Relaxed point defects in SnN4O12 (P21/c)

Each is one defect in a periodic cell, named by the atoms that it adds and removes. Nearby atoms may have rearranged, and its site needn't be the most stable one. Unless it was free, the lattice is the bulk crystal's, which may come from another functional.

Si in place of one N atom (N31O96SiSn8, charge -1), loosely relaxed in r2SCAN+rVV10:
136
Lattice="-5.5282 0 8.2136 -9.8423 0 -8.2953 0 -13.4602 0" pbc="T T T"
O -9.941 -3.211 -6.951
O -8.183 -7.728 -6.837
O -10.562 -11.703 -6.546
O -8.523 -0.236 -6.281
N -11.29 -6.106 -5.982
N -7.857 -0.866 -5.507
O -11.749 -12.994 -5.275
O -6.983 -3.898 -5.225
O -9.67 -9.5 -5.06
O -11.232 -6.892 -5.083
O -8.579 -5.358 -4.774
N -5.781 -10.145 -4.667
O -6.853 -9.612 -4.699
O -12.093 -2.449 -4.617
Sn -11.061 -11.105 -4.471
N -7.866 -4.458 -4.427
O -8.362 -1.396 -4.405
O -9.184 -12.011 -3.892
N -9.69 -8.977 -3.884
O -5.452 -11.068 -3.805
Sn -6.495 -2.317 -3.837
N -11.746 -3.277 -3.685
O -10.666 -3.796 -3.608
O -8.985 -8.071 -3.521
O -7.882 -3.915 -3.251
O -6.311 -6.558 -3.238
O -10.565 -9.548 -3.079
O -5.76 -0.469 -3.013
N -9.681 -12.591 -2.817
O -12.707 -3.507 -2.819
O -5.043 -3.544 -2.793
O -10.945 -12.399 -2.676
O -3.275 -12.416 -2.66
O -13.288 -8.42 -2.583
O -5.591 -8.47 -2.406
N -6.246 -7.354 -2.345
O -11.293 -6.476 -2.213
O -9 -13.227 -2.056
O -3.606 -6.509 -2.143
O -7.008 -1.739 -1.775
N -14.021 -0.601 -1.836
N -6.345 -0.626 -1.849
O -9.349 -5.691 -1.53
O -7.556 -10.273 -1.397
N -10.627 -5.862 -1.428
N -2.93 -5.884 -1.372
O -14.495 -7.283 -1.199
O -6.83 -7.184 -1.18
O -12.372 -10.568 -1.13
O -2.028 -2.854 -1.076
O -9.69 -2.838 -1.114
O -6.271 -13.288 -0.96
O -13.955 -13.287 -0.924
O -4.738 -10.638 -0.944
O -11.328 -1.409 -0.717
O -9.621 -10.512 -0.649
O -1.985 -10.488 -0.597
O -3.617 -1.383 -0.642
N -8.533 -10.026 -0.548
N -0.889 -9.978 -0.521
O -14.872 -4.266 -0.543
O -7.185 -4.259 -0.489
Sn -13.734 -9.176 -0.427
O -11.135 -5.276 -0.364
Sn -6.131 -9.049 -0.346
O -3.43 -5.316 -0.291
N -10.61 -2.292 -0.34
N -2.915 -2.289 -0.283
N -4.758 -11.183 0.226
O -11.939 -8.064 0.171
O -4.265 -8.137 0.249
Si -12.306 -11.324 0.297
Sn -9.254 -4.429 0.266
Sn -1.551 -4.436 0.311
O -8.176 -9.21 0.398
O -0.531 -9.172 0.403
N -14.512 -3.449 0.395
N -6.834 -3.445 0.454
O -13.426 -2.945 0.475
O -5.749 -2.934 0.537
O -4.055 -12.093 0.572
O -10.652 -2.835 0.833
O -11.321 -12.322 0.904
O -2.947 -2.831 0.888
O -8.93 -0.359 0.921
O -5.637 -10.623 1.033
O -1.419 -0.179 0.962
O -13.492 -10.546 1.083
O -8.556 -6.287 1.097
O -0.869 -6.287 1.15
N -12.466 -7.508 1.239
N -4.768 -7.568 1.326
O -7.791 -3.22 1.32
O -6.033 -7.776 1.46
O -8.43 -11.799 1.653
N -8.957 -12.986 1.776
N -1.35 -12.826 1.842
O -11.795 -6.854 2.009
O -6.296 -0.17 1.969
O -4.1 -6.926 2.09
N -9.137 -6.114 2.262
O -9.778 -4.988 2.328
O -2.091 -4.977 2.371
O -12.128 -1.111 2.564
O -4.375 -1.014 2.64
O -10.335 -9.853 2.724
O -2.649 -9.855 2.783
N -5.642 -0.802 2.751
O -9.469 -13.174 2.964
O -7.521 -9.611 3.128
O -4.775 -3.841 3.052
O -9.075 -6.907 3.156
O -4.732 -9.661 3.487
O -6.379 -5.303 3.465
N -3.641 -10.153 3.592
O -9.965 -2.513 3.606
Sn -8.939 -11.213 3.684
N -5.679 -4.399 3.83
O -6.162 -1.361 3.826
O -7.044 -12.051 4.334
N -7.581 -9.06 4.296
Sn -4.304 -2.266 4.447
O -3.312 -11.012 4.499
O -8.525 -3.824 4.643
N -9.612 -3.318 4.552
O -6.897 -8.139 4.654
O -5.728 -3.85 5
O -8.474 -9.624 5.077
O -4.245 -6.463 5.087
O -3.583 -0.425 5.306
N -7.537 -12.598 5.423
N -4.114 -7.348 5.9
O -6.853 -13.208 6.205
O -4.853 -1.711 6.503
O -7.192 -5.688 6.711
O -5.48 -10.233 6.81

Si in place of one N atom (N31O96SiSn8, charge +1), loosely relaxed in r2SCAN+rVV10:
136
Lattice="-5.5282 0 8.2136 -9.8423 0 -8.2953 0 -13.4602 0" pbc="T T T"
O -10.125 -9.393 -7.861
O -9.982 -3.231 -6.855
O -10.606 -11.799 -6.584
N -11.242 -6.178 -6.014
O -8.791 -0.297 -6.01
O -6.791 -1.079 -5.505
O -11.881 -12.959 -5.26
N -8.042 -0.885 -5.276
O -11.174 -7.004 -5.147
O -7.065 -3.873 -5.126
O -9.592 -9.682 -5.043
N -5.763 -10.334 -4.755
O -6.884 -9.917 -4.849
Sn -11.207 -11.013 -4.67
O -12.054 -2.494 -4.65
O -8.568 -5.415 -4.643
N -7.885 -4.487 -4.304
O -8.453 -1.413 -4.14
N -9.723 -9.06 -3.899
O -5.358 -11.117 -3.8
N -11.729 -3.272 -3.663
Sn -6.553 -2.326 -3.694
O -9.76 -12.121 -3.552
O -8.974 -8.221 -3.497
O -10.672 -3.815 -3.543
O -6.247 -6.577 -3.401
O -10.778 -9.473 -3.231
O -7.881 -3.974 -3.115
O -5.779 -0.486 -2.894
O -13.228 -0.449 -2.943
O -12.712 -3.417 -2.788
O -13.356 -8.265 -2.714
O -5.045 -3.501 -2.696
O -5.583 -8.504 -2.554
N -6.195 -7.361 -2.498
N -10.183 -12.466 -2.375
O -11.438 -12.113 -2.166
O -11.21 -6.473 -2.232
O -3.55 -6.489 -2.191
N -13.77 -0.604 -1.801
O -7.097 -1.688 -1.652
N -6.408 -0.592 -1.747
O -9.489 -13.035 -1.59
O -7.622 -10.2 -1.468
N -10.564 -5.901 -1.394
N -2.892 -5.87 -1.402
O -9.284 -5.761 -1.437
O -6.754 -7.152 -1.327
O -14.41 -6.966 -1.323
O -13.078 -10.675 -1.066
O -9.665 -2.943 -1.063
O -4.75 -10.642 -1.039
O -2.002 -2.811 -1.006
O -6.355 -13.218 -0.887
O -13.505 -13.308 -0.808
O -11.334 -1.539 -0.804
O -9.705 -10.248 -0.736
Sn -13.848 -8.936 -0.703
N -8.569 -9.866 -0.623
N -0.933 -9.854 -0.613
O -3.624 -1.377 -0.563
Si -12.329 -11.962 -0.505
O -2.026 -10.341 -0.534
Sn -6.105 -9.013 -0.471
O -14.874 -4.161 -0.5
O -11.114 -5.343 -0.336
O -3.405 -5.332 -0.315
O -7.18 -4.233 -0.346
N -10.616 -2.395 -0.346
N -2.931 -2.296 -0.226
O -11.868 -8.185 -0.136
N -4.749 -11.148 0.149
O -4.217 -8.14 0.135
O -8.16 -9.089 0.321
Sn -1.55 -4.443 0.326
O -11.071 -12.423 0.426
Sn -9.248 -4.492 0.373
O -4.032 -12.041 0.515
N -14.547 -3.381 0.483
N -6.892 -3.398 0.599
O -13.481 -2.838 0.584
O -5.849 -2.808 0.689
O -10.71 -2.872 0.84
O -5.617 -10.565 0.949
O -3 -2.901 0.917
O -8.78 -0.414 0.973
N -12.271 -7.843 1.056
O -0.814 -6.313 1.112
O -1.475 -0.326 1.063
O -12.409 -11.978 1.154
N -4.724 -7.554 1.2
O -8.525 -6.301 1.246
O -13.529 -8.133 1.26
O -5.995 -7.722 1.315
O -7.87 -3.242 1.462
O -8.312 -11.808 1.604
N -8.819 -12.99 1.779
N -1.427 -12.913 1.872
O -11.577 -7.317 1.878
O -4.05 -6.936 1.982
O -6.179 -0.018 2.035
N -9.197 -6.156 2.365
O -9.906 -5.064 2.382
O -2.056 -5.067 2.384
O -10.343 -10.034 2.609
O -2.766 -9.776 2.573
O -4.293 -1.004 2.612
N -5.536 -0.685 2.788
O -9.365 -13.128 2.965
O -7.525 -9.534 3.025
O -4.821 -3.874 3.065
O -9.164 -6.947 3.26
N -3.732 -10.021 3.433
O -4.806 -9.504 3.377
O -6.445 -5.262 3.63
O -10.073 -2.502 3.649
Sn -8.836 -11.175 3.658
N -5.722 -4.352 3.903
O -6.034 -1.191 3.909
N -7.566 -8.957 4.185
O -6.893 -11.909 4.303
O -3.386 -10.878 4.359
Sn -4.257 -2.28 4.352
O -6.902 -8.006 4.494
N -9.658 -3.27 4.602
O -8.554 -3.741 4.66
O -4.08 -6.233 4.943
O -8.413 -9.533 5.008
O -5.724 -3.714 5.041
N -7.339 -12.418 5.429
O -8.611 -12.33 5.563
N -4.054 -7.1 5.767
O -6.599 -12.91 6.248
O -5.783 -9.734 6.506
O -4.737 -1.529 6.637
O -7.15 -5.656 6.7

Si in place of one N atom (N31O96SiSn8, atomic moments summing to 0.8 μB), loosely relaxed in r2SCAN+rVV10:
136
Lattice="-5.5282 0 8.2136 -9.8423 0 -8.2953 0 -13.4602 0" pbc="T T T"
O -9.988 -3.214 -6.82
O -10.807 -11.727 -6.599
O -8.527 -0.188 -6.177
N -11.297 -6.109 -5.905
O -6.602 -1.039 -5.529
N -7.868 -0.837 -5.407
O -11.469 -13.237 -5.196
O -6.977 -3.867 -5.173
O -9.617 -9.572 -5.124
O -11.225 -6.894 -5.007
O -6.874 -9.825 -4.86
N -5.766 -10.269 -4.753
O -8.549 -5.364 -4.766
Sn -11.046 -11.138 -4.54
O -12.076 -2.46 -4.513
N -7.858 -4.456 -4.395
O -8.387 -1.417 -4.348
N -9.646 -9.037 -3.952
O -9.146 -12.01 -3.927
O -5.385 -11.062 -3.798
Sn -6.51 -2.322 -3.744
O -8.931 -8.14 -3.589
N -11.756 -3.279 -3.56
O -10.719 -3.873 -3.493
O -6.283 -6.545 -3.331
O -10.542 -9.587 -3.153
O -7.898 -3.933 -3.209
O -5.763 -0.489 -2.898
N -9.626 -12.565 -2.842
O -13.3 -0.289 -2.791
O -10.894 -12.378 -2.693
O -3.194 -12.348 -2.673
O -13.34 -8.422 -2.657
O -5.042 -3.539 -2.724
O -12.719 -3.399 -2.664
O -5.635 -8.486 -2.509
N -6.242 -7.343 -2.439
O -11.246 -6.548 -2.167
O -8.94 -13.178 -2.065
O -3.555 -6.501 -2.133
O -7.054 -1.752 -1.694
N -6.367 -0.65 -1.745
N -13.925 -0.496 -1.712
O -12.701 -10.78 -1.556
O -7.627 -10.266 -1.452
O -9.325 -5.732 -1.456
N -10.6 -5.92 -1.376
O -6.807 -7.15 -1.269
N -2.904 -5.873 -1.342
O -14.433 -7.237 -1.212
O -9.689 -2.895 -1.078
O -4.786 -10.634 -1.034
O -2.025 -2.819 -0.964
O -6.295 -13.324 -0.845
O -11.299 -1.429 -0.759
O -13.851 -13.194 -0.707
O -9.672 -10.502 -0.648
O -2.12 -10.287 -0.582
N -8.583 -10.004 -0.588
N -0.989 -9.869 -0.565
Sn -13.788 -9.231 -0.59
O -14.904 -4.177 -0.457
O -3.628 -1.359 -0.537
Sn -6.165 -9.028 -0.434
O -7.201 -4.253 -0.38
Si -12.793 -11.737 -0.288
O -11.138 -5.335 -0.322
O -3.437 -5.31 -0.275
N -10.61 -2.324 -0.337
N -2.938 -2.277 -0.184
O -11.901 -8.365 0.021
N -4.779 -11.155 0.145
O -4.293 -8.144 0.191
O -8.212 -9.164 0.33
Sn -9.279 -4.468 0.341
O -0.488 -9.158 0.377
Sn -1.585 -4.439 0.39
O -11.549 -12.427 0.49
O -4.047 -12.039 0.503
N -14.567 -3.383 0.508
N -6.892 -3.418 0.557
O -13.499 -2.834 0.586
O -13.669 -10.886 0.749
O -5.827 -2.869 0.655
O -10.703 -2.833 0.84
O -5.663 -10.602 0.95
O -8.939 -0.3 0.88
O -3.006 -2.849 0.971
O -1.35 -0.311 0.973
N -12.364 -7.801 1.12
O -8.555 -6.289 1.203
O -0.851 -6.265 1.233
O -13.615 -7.982 1.289
N -4.804 -7.563 1.258
O -6.072 -7.752 1.375
O -7.874 -3.212 1.405
O -8.313 -11.775 1.608
N -8.91 -12.918 1.732
N -1.325 -12.974 1.872
O -11.65 -7.185 1.875
O -4.139 -6.926 2.03
O -6.187 -0.07 2.062
N -9.181 -6.128 2.345
O -9.87 -5.025 2.38
O -2.139 -5.002 2.438
O -10.331 -9.994 2.611
O -2.546 -9.621 2.825
O -4.265 -0.893 2.772
O -9.473 -13.07 2.909
N -5.54 -0.678 2.861
O -7.482 -9.564 3.054
O -4.781 -3.78 3.148
O -9.121 -6.91 3.249
O -4.695 -9.666 3.329
N -3.589 -10.128 3.393
O -6.375 -5.229 3.638
Sn -8.853 -11.153 3.667
O -9.994 -2.49 3.675
O -6.069 -1.223 3.946
N -5.675 -4.315 3.959
O -3.316 -11.225 4.065
N -7.517 -8.991 4.215
O -6.959 -11.971 4.329
O -6.815 -8.075 4.545
Sn -4.267 -2.212 4.507
N -9.622 -3.296 4.615
O -8.526 -3.784 4.693
O -8.408 -9.531 5.017
O -4.162 -6.394 5.089
O -5.706 -3.725 5.118
N -7.451 -12.489 5.434
N -4.085 -7.303 5.877
O -6.756 -13.037 6.253
O -4.813 -1.518 6.644
O -5.657 -10.123 6.688
O -7.161 -5.673 6.779

Si in place of one N atom (N31O96SiSn8, charge +2, atomic moments summing to 0.9 μB), loosely relaxed in r2SCAN+rVV10:
136
Lattice="-5.5282 0 8.2136 -9.8423 0 -8.2953 0 -13.4602 0" pbc="T T T"
O -10.053 -3.167 -6.867
O -8.192 -7.883 -6.78
O -10.546 -11.767 -6.603
O -8.102 -13.092 -6.353
N -11.301 -6.063 -5.936
N -7.403 -0.557 -5.708
O -11.815 -12.936 -5.297
O -9.604 -9.552 -5.167
O -6.935 -3.771 -5.249
O -6.835 -9.952 -4.993
O -11.208 -6.851 -5.042
O -8.571 -5.229 -4.923
N -5.699 -10.286 -4.755
O -8.007 -1.091 -4.736
Sn -11.08 -11.025 -4.59
N -7.886 -4.336 -4.528
O -12.14 -2.293 -4.304
O -9.253 -12.042 -3.981
N -9.594 -8.98 -3.997
O -5.362 -11.052 -3.768
O -8.84 -8.107 -3.675
Sn -6.424 -2.388 -3.711
N -11.824 -3.351 -3.571
O -10.716 -3.795 -3.517
O -6.352 -6.456 -3.283
O -7.985 -3.793 -3.342
O -10.505 -9.482 -3.196
O -5.779 -0.45 -3.093
N -9.769 -12.559 -2.894
O -12.85 -3.837 -2.945
O -11.012 -12.245 -2.733
O -4.946 -3.566 -2.744
O -13.512 -13.071 -2.57
O -3.159 -12.366 -2.575
O -5.709 -8.425 -2.518
N -6.293 -7.275 -2.408
O -13.357 -8.611 -2.344
O -11.209 -6.685 -2.153
O -3.63 -6.456 -2.155
O -9.142 -13.258 -2.142
N -6.408 -0.525 -1.93
O -7.066 -1.65 -1.806
N -13.886 -0.398 -1.747
O -9.294 -5.785 -1.525
O -7.667 -10.196 -1.42
N -10.557 -6.023 -1.394
N -2.98 -5.838 -1.359
O -14.519 -7.136 -1.247
O -6.82 -7.09 -1.219
O -6.377 -13.135 -1.099
O -9.668 -2.985 -1.15
O -4.852 -10.611 -1.001
O -2.101 -2.781 -0.999
O -11.363 -1.607 -0.913
O -9.688 -10.473 -0.581
N -8.6 -9.96 -0.53
N -1.132 -9.883 -0.46
O -7.178 -4.211 -0.481
O -14.961 -4.118 -0.506
O -3.689 -1.316 -0.535
O -13.926 -0.144 -0.453
O -2.214 -10.395 -0.446
Sn -6.174 -8.966 -0.411
N -10.624 -2.445 -0.443
Sn -14.073 -9.024 -0.347
O -11.076 -5.454 -0.321
O -3.508 -5.277 -0.289
O -11.449 -12.614 -0.157
N -2.998 -2.237 -0.199
O -13.672 -10.935 0.09
O -4.275 -8.1 0.148
N -4.845 -11.132 0.184
O -12.041 -8.469 0.179
Sn -9.223 -4.536 0.29
Sn -1.647 -4.403 0.348
Si -13.056 -12.33 0.388
O -8.225 -9.138 0.395
O -4.162 -12.063 0.518
N -6.887 -3.386 0.474
N -14.628 -3.336 0.466
O -0.652 -9.192 0.55
O -13.552 -2.799 0.564
O -5.849 -2.785 0.558
O -10.709 -2.908 0.749
O -8.967 -0.196 0.938
O -5.67 -10.523 1.005
O -3.048 -2.816 0.957
O -1.36 -0.312 1.045
O -11.421 -11.933 1.056
N -4.751 -7.533 1.236
O -8.498 -6.334 1.176
O -0.877 -6.22 1.191
N -12.43 -7.818 1.251
O -6.015 -7.721 1.391
O -7.854 -3.255 1.353
O -8.253 -11.72 1.72
N -8.875 -12.844 1.819
N -1.352 -12.884 1.853
O -11.686 -7.228 1.978
O -4.061 -6.908 1.998
O -6.259 -0.111 2.063
O -11.794 -0.849 2.192
N -9.146 -6.166 2.31
O -9.84 -5.064 2.33
O -2.143 -4.959 2.421
O -10.218 -9.926 2.714
O -2.641 -9.771 2.66
O -4.364 -0.969 2.801
N -5.66 -0.784 2.845
O -9.423 -13.015 3.005
O -4.935 -3.981 2.978
O -7.408 -9.532 3.224
O -9.101 -6.947 3.213
N -3.602 -9.983 3.529
O -4.671 -9.448 3.47
O -6.47 -5.463 3.559
O -9.986 -2.501 3.624
Sn -8.772 -11.117 3.807
N -5.775 -4.537 3.839
O -6.223 -1.43 3.842
Sn -4.38 -2.456 4.329
O -6.908 -12.032 4.439
N -7.492 -8.947 4.378
O -3.261 -10.83 4.455
O -8.463 -3.784 4.586
N -9.558 -3.311 4.552
O -6.835 -8.003 4.714
O -4.05 -6.708 4.967
O -5.759 -3.945 5.005
O -8.381 -9.515 5.169
N -7.424 -12.57 5.522
N -4.079 -7.429 5.92
O -6.757 -13.186 6.319
O -4.463 -1.581 6.304
O -5.826 -9.966 6.761
O -7.232 -5.644 6.762

Si in place of one N atom (N31O96SiSn8, charge +3), loosely relaxed in r2SCAN+rVV10:
136
Lattice="-5.5282 0 8.2136 -9.8423 0 -8.2953 0 -13.4602 0" pbc="T T T"
O -9.979 -3.342 -6.883
O -10.513 -11.823 -6.558
O -8.606 -0.429 -6.226
N -11.241 -6.113 -5.952
O -8.275 -5.306 -5.388
N -7.85 -0.899 -5.434
O -11.755 -13.127 -5.347
O -9.658 -9.638 -5.06
O -11.029 -6.929 -5.061
O -6.821 -3.735 -4.918
O -6.827 -9.585 -4.778
N -5.743 -10.094 -4.681
N -7.737 -4.545 -4.658
Sn -11.083 -11.252 -4.519
O -12.016 -2.526 -4.426
O -8.23 -1.482 -4.311
O -9.2 -12.14 -3.909
N -9.693 -9.137 -3.873
Sn -6.203 -1.939 -3.751
O -5.414 -10.926 -3.74
O -8.975 -8.247 -3.493
N -11.856 -3.332 -3.509
O -6.279 -6.65 -3.385
O -10.704 -3.909 -3.371
O -8.092 -4.488 -3.269
O -10.585 -9.7 -3.1
O -8.887 -5.63 -3.023
O -13.456 -0.55 -2.887
N -9.695 -12.652 -2.804
O -11.407 -6.536 -2.79
O -5.732 -0.148 -2.77
O -10.963 -12.466 -2.68
O -12.795 -3.602 -2.709
O -4.995 -3.396 -2.737
O -3.224 -12.329 -2.614
O -13.422 -8.537 -2.559
O -5.607 -8.512 -2.427
N -6.252 -7.388 -2.439
Si -10.43 -5.364 -2.388
O -3.694 -6.526 -2.093
O -9.015 -13.232 -1.998
O -6.933 -1.66 -1.742
N -14.082 -0.664 -1.728
N -6.384 -0.473 -1.665
O -1.748 -5.709 -1.466
O -7.659 -10.246 -1.353
O -6.862 -7.148 -1.305
N -3.016 -5.913 -1.32
O -2.159 -2.845 -1.056
O -12.483 -10.696 -1.02
O -13.999 -13.325 -0.85
O -4.815 -10.656 -0.924
O -9.611 -2.461 -0.872
O -10.426 -5.038 -0.841
O -6.461 -13.223 -0.715
O -9.694 -10.46 -0.523
O -2.024 -10.498 -0.452
N -8.6 -9.968 -0.482
Sn -13.868 -9.072 -0.476
O -14.949 -4.298 -0.537
O -7.331 -4.18 -0.522
O -11.441 -1.278 -0.523
O -3.668 -1.337 -0.485
N -0.922 -10.025 -0.426
Sn -6.182 -8.989 -0.378
O -3.501 -5.358 -0.223
N -2.974 -2.269 -0.196
N -10.64 -2.101 -0.175
O -11.972 -8.101 -0.083
N -12.473 -11.181 0.177
O -4.248 -8.176 0.214
N -4.84 -11.146 0.266
Sn -1.636 -4.431 0.296
O -8.217 -9.12 0.423
N -6.781 -3.473 0.419
O -5.642 -3.109 0.414
O -11.764 -12.079 0.545
O -0.501 -9.199 0.481
Sn -9.253 -4.192 0.51
N -14.555 -3.57 0.456
O -4.141 -12.048 0.65
O -13.439 -3.14 0.583
O -1.374 -0.273 0.891
O -9.083 -0.186 0.934
O -13.321 -10.578 0.975
O -5.709 -10.552 1.043
N -12.386 -7.504 1.004
O -10.739 -2.755 0.964
O -2.943 -2.837 0.974
O -0.917 -6.299 1.16
O -8.501 -6.127 1.154
O -13.613 -7.764 1.3
N -4.721 -7.597 1.289
O -6 -7.716 1.412
O -7.61 -3.177 1.403
O -8.355 -11.721 1.726
O -11.676 -6.777 1.654
N -1.324 -12.945 1.791
N -9.011 -12.834 1.813
O -6.338 -0.216 1.976
O -4.021 -7.016 2.078
N -9.126 -6.066 2.293
O -9.83 -4.953 2.413
O -2.066 -5.043 2.496
O -12.077 -0.894 2.642
O -2.66 -9.997 2.741
O -10.294 -9.854 2.696
O -4.458 -1.064 2.763
N -5.736 -0.839 2.799
O -9.588 -12.984 2.984
O -9.084 -6.901 3.144
O -7.482 -9.502 3.191
O -4.722 -3.864 3.165
O -6.325 -5.37 3.432
O -4.722 -9.748 3.486
N -3.637 -10.252 3.579
O -9.794 -2.372 3.689
Sn -8.879 -11.102 3.768
N -5.677 -4.464 3.861
O -6.322 -1.379 3.856
O -7.002 -12.016 4.353
N -7.509 -8.962 4.362
O -3.3 -11.089 4.51
N -9.542 -3.274 4.613
Sn -4.526 -2.27 4.569
O -6.812 -8.043 4.704
O -8.536 -3.912 4.659
O -4.275 -6.612 4.92
O -5.828 -3.927 5.038
O -8.376 -9.529 5.166
N -7.493 -12.552 5.444
N -4.198 -7.403 5.818
O -6.823 -13.189 6.215
O -4.963 -1.751 6.624
O -5.534 -10.304 6.888
O -4.734 -7.203 6.998

One O vacancy (N32O95Sn8), relaxed in r2SCAN+rVV10:
135
Lattice="-5.5282 0 8.2136 -20.8987 0 8.1319 -11.0564 -13.4602 16.4272" pbc="T T T"
O -1.394 -0.18 0.938
O -6.153 -1.422 3.829
Sn -4.277 -2.308 4.418
O -11.31 -0.46 5.208
O -3.629 -0.405 5.242
O -12.566 -1.713 6.435
N -11.894 -0.614 6.366
O -4.809 -1.731 6.468
O -7.557 -2.856 7.169
O -9.128 -1.4 7.632
N -8.433 -2.302 7.969
Sn -7.074 -4.442 8.536
N -12.379 -3.449 8.634
O -11.301 -2.957 8.712
O -16.162 -2.829 9.043
O -8.459 -2.853 9.131
O -14.605 -0.18 9.1
O -6.387 -6.307 9.336
O -13.329 -3.212 9.499
O -19.559 -0.216 10.135
O -11.874 -0.252 10.199
O -9.622 -6.948 10.297
O -15.313 -5.004 10.53
O -7.574 -5.024 10.599
O -17.654 -1.07 10.781
O -9.94 -1.062 10.815
N -18.909 -0.843 10.907
N -11.197 -0.867 10.96
O -18.069 -3.891 11.236
O -10.312 -3.887 11.23
O -11.895 -5.329 11.689
O -15.525 -2.498 11.837
O -23.063 -2.459 11.854
N -18.993 -4.4 12.01
N -11.185 -4.437 12.03
O -19.421 -1.381 11.986
Sn -17.574 -2.302 12.599
N -15.179 -3.306 12.776
N -22.689 -3.22 12.767
O -12.375 -8.121 12.908
O -14.105 -3.805 12.87
O -9.698 -6.568 13.245
O -17.412 -6.54 13.213
O -11.199 -3.902 13.2
O -19.04 -3.841 13.164
O -23.614 -3.502 13.57
O -16.141 -3.536 13.632
N -9.628 -7.354 14.128
N -17.33 -7.332 14.091
O -14.661 -6.479 14.304
N -25.089 -0.598 14.531
O -20.442 -5.666 14.879
O -12.731 -5.665 14.927
N -21.699 -5.871 15.023
O -10.938 -10.259 15.079
N -13.988 -5.868 15.07
O -17.914 -7.181 15.249
O -20.818 -2.88 15.282
O -22.36 -1.392 15.744
O -12.963 -10.542 15.862
N -11.892 -10.035 15.943
O -25.926 -4.268 15.894
O -18.27 -4.257 15.913
Sn -17.178 -9.022 16.072
O -22.185 -5.336 16.114
N -21.674 -2.3 16.085
O -14.475 -5.325 16.158
O -23.006 -8.129 16.636
N -15.819 -11.157 16.658
O -15.316 -8.119 16.665
Sn -20.314 -4.429 16.689
O -19.224 -9.212 16.845
N -25.568 -3.454 16.824
O -11.543 -9.223 16.878
O -24.492 -2.954 16.897
O -15.131 -12.062 17.002
O -16.696 -10.597 17.452
O -19.602 -6.275 17.518
N -23.511 -7.576 17.711
N -15.814 -7.57 17.746
O -26.516 -3.219 17.69
O -24.769 -7.787 17.839
O -17.071 -7.779 17.881
O -19.4 -11.749 18.133
N -12.384 -12.847 18.243
O -22.855 -6.949 18.479
N -27.851 -6.148 18.636
N -20.184 -6.112 18.676
O -21.382 -9.945 19.147
O -13.701 -9.934 19.186
O -27.795 -6.956 19.5
O -26.227 -9.571 19.567
O -18.543 -9.575 19.612
O -20.114 -6.9 19.558
O -23.407 -9.662 19.93
O -25.244 -5.276 19.867
N -22.335 -10.17 20.011
O -15.725 -9.649 19.972
N -14.653 -10.158 20.051
Sn -19.936 -11.168 20.182
N -26.266 -9.022 20.727
O -18.074 -12.07 20.781
N -18.586 -9.028 20.774
O -21.986 -10.981 20.946
O -14.303 -10.969 20.986
O -25.58 -8.115 21.071
O -27.147 -9.578 21.52
O -19.467 -9.591 21.563
N -26.262 -12.604 21.817
N -18.576 -12.625 21.856
O -27.519 -12.397 21.951
O -19.834 -12.416 21.988
O -29.858 -8.455 22.199
O -22.185 -8.429 22.232
O -27.899 -6.478 22.465
O -17.916 -13.251 22.621
O -25.599 -13.224 22.584
O -24.155 -10.244 23.255
O -31.117 -7.194 23.414
O -22.872 -13.285 23.673
O -28.992 -10.621 23.677
O -21.313 -10.611 23.709
O -26.176 -10.529 24.046
N -25.105 -10.021 24.123
Sn -30.394 -9.036 24.247
N -29.03 -11.166 24.84
O -28.34 -12.069 25.188
O -29.914 -10.609 25.629
O -32.626 -11.741 26.304
N -25.593 -12.852 26.41
O -33.868 -13.006 27.532
O -26.184 -13.011 27.564
Sn -33.156 -11.156 28.354
O -31.292 -12.055 28.951
O -36.097 -13.277 31.85
